Relaxed structures: Fm-3m Ir2P(111) on P-3m1 HfSe2(0001)

1 cell of Ir2P(111) on 1 of HfSe2(0001), with [1-10] along [11-20]; the film is strained by −4.0% and −4.0% in the plane and +6.4% along its normal. The learned potential PET-MAD placed the film on the substrate, for up to three pairs of terminations. DFT then relaxed up to 6 Å on each side of the interface, with the rest of the substrate held and the rest of the film rigid, and the same atoms of each slab alone.

The interface (4 Hf, 8 Ir, 4 P and 8 Se atoms), relaxed in r2SCAN+rVV10:
24
Lattice="3.7548 0 0 -1.8774 3.2517 0 0 0 50.4" pbc="T T F"
Se 1.875 1.083 7.194
Hf 1.873 3.245 8.749
Se -0.002 2.17 10.299
Se 1.877 1.084 13.406
Hf 0 0 14.961
Se 0 2.168 16.516
Se 1.877 1.084 19.596
Hf 0 0 21.151
Se 0 2.168 22.706
Se 1.903 1.082 25.74
Hf 0.016 0.003 27.265
Se 0.014 2.173 28.868
Ir 0 2.187 31.349
P 1.879 1.102 32.183
Ir 0.001 0.018 33.082
Ir 1.877 1.103 34.752
P -0.002 0.02 35.631
Ir 0.002 2.186 36.479
Ir 0.003 0.018 38.174
P 0.003 2.186 39.04
Ir 1.881 1.101 39.914
Ir 0.006 2.184 41.547
P 1.884 1.099 42.51
Ir 0.006 0.014 43.269

The slab of P-3m1 HfSe2(0001) alone (4 Hf and 8 Se atoms), relaxed in r2SCAN+rVV10:
12
Lattice="3.7548 0 0 -1.8774 3.2517 0 0 0 35.84" pbc="T T F"
Se 1.875 1.083 7.056
Hf 1.873 3.245 8.611
Se -0.002 2.17 10.162
Se 1.877 1.084 13.268
Hf 0 0 14.823
Se 0 2.168 16.378
Se 1.877 1.084 19.458
Hf 0 0 21.013
Se 0 2.168 22.568
Se 1.88 1.087 25.676
Hf -1.876 3.251 27.231
Se 0.002 2.174 28.784

The strained slab of Fm-3m Ir2P(111) alone (8 Ir and 4 P atoms), relaxed in r2SCAN+rVV10:
12
Lattice="3.7548 0 0 -1.8774 3.2517 0 0 0 25.6" pbc="T T F"
Ir 0.013 2.183 6.867
P 1.891 1.099 7.668
Ir 0.012 0.016 8.537
Ir 1.892 1.098 10.199
P 0.014 0.015 11.104
Ir 0.017 2.181 11.94
Ir 0.013 0.015 13.634
P 0.014 2.184 14.501
Ir 1.892 1.099 15.375
Ir 0.016 2.182 17.008
P 1.894 1.096 17.971
Ir 0.017 0.012 18.73
